Relaxed crystal structures

Li2AuGa3 (P3m1), relaxed in r2SCAN:
{"group": "P3m1", "cell": {"a": 4.372, "c": 6.035}, "sites": [["Li", "1a", 0, 0, 0], ["Li", "1a", 0, 0, 0.4797], ["Au", "1b", "1/3", "2/3", 0.2187], ["Ga", "1b", "1/3", "2/3", 0.7706], ["Ga", "1c", "2/3", "1/3", 0.2573], ["Ga", "1c", "2/3", "1/3", 0.7147]]}

LaAu (Cmcm), relaxed in PBEsol:
{"group": "Cmcm", "cell": {"a": 3.933, "b": 11.38, "c": 4.756}, "sites": [["La", "4c", 0, 0.1362, 0.25], ["Au", "4c", 0, 0.4145, 0.25]]}

BaAuIn (Pnma), relaxed in r2SCAN:
{"group": "Pnma", "cell": {"a": 8.021, "b": 5.021, "c": 8.584}, "sites": [["Ba", "4c", 0.033, 0.25, 0.6766], ["Au", "4c", 0.2937, 0.25, 0.3809], ["In", "4c", 0.1478, 0.25, 0.0669]]}

BaAuGa (Pnma), relaxed in r2SCAN:
{"group": "Pnma", "cell": {"a": 7.933, "b": 5.035, "c": 7.791}, "sites": [["Ba", "4c", 0.0173, 0.25, 0.6794], ["Au", "4c", 0.3162, 0.25, 0.3896], ["Ga", "4c", 0.156, 0.25, 0.0818]]}

Ba2AuGa (Amm2), relaxed in r2SCAN:
{"group": "Amm2", "cell": {"a": 4.718, "b": 5.154, "c": 11.314}, "sites": [["Ba", "2a", 0, 0, 0.138], ["Ba", "2b", 0.5, 0, 0.8432], ["Au", "2a", 0, 0, 0.4389], ["Ga", "2b", 0.5, 0, 0.5364]]}

Ba2AuAl (Amm2), relaxed in r2SCAN:
{"group": "Amm2", "cell": {"a": 4.666, "b": 5.346, "c": 11.396}, "sites": [["Ba", "2a", 0, 0, 0.139], ["Ba", "2b", 0.5, 0, 0.8398], ["Au", "2a", 0, 0, 0.4399], ["Al", "2b", 0.5, 0, 0.5279]]}

Ba2AuAl (P21/m), relaxed in r2SCAN:
{"group": "P2_1/m", "cell": {"a": 6.233, "b": 4.761, "c": 10.648, "beta": 115.56}, "sites": [["Ba", "2e", 0.3095, 0.25, 0.0848], ["Ba", "2e", 0.289, 0.25, 0.5631], ["Au", "2e", 0.9016, 0.25, 0.2232], ["Al", "2e", 0.9332, 0.25, 0.735]]}

Ba3Au2Al2 (Immm), relaxed in r2SCAN:
{"group": "Immm", "cell": {"a": 4.669, "b": 5.216, "c": 18.675}, "sites": [["Ba", "2a", 0, 0, 0], ["Ba", "4j", 0.5, 0, 0.1893], ["Au", "4j", 0.5, 0, 0.3695], ["Al", "4i", 0, 0, 0.4293]]}
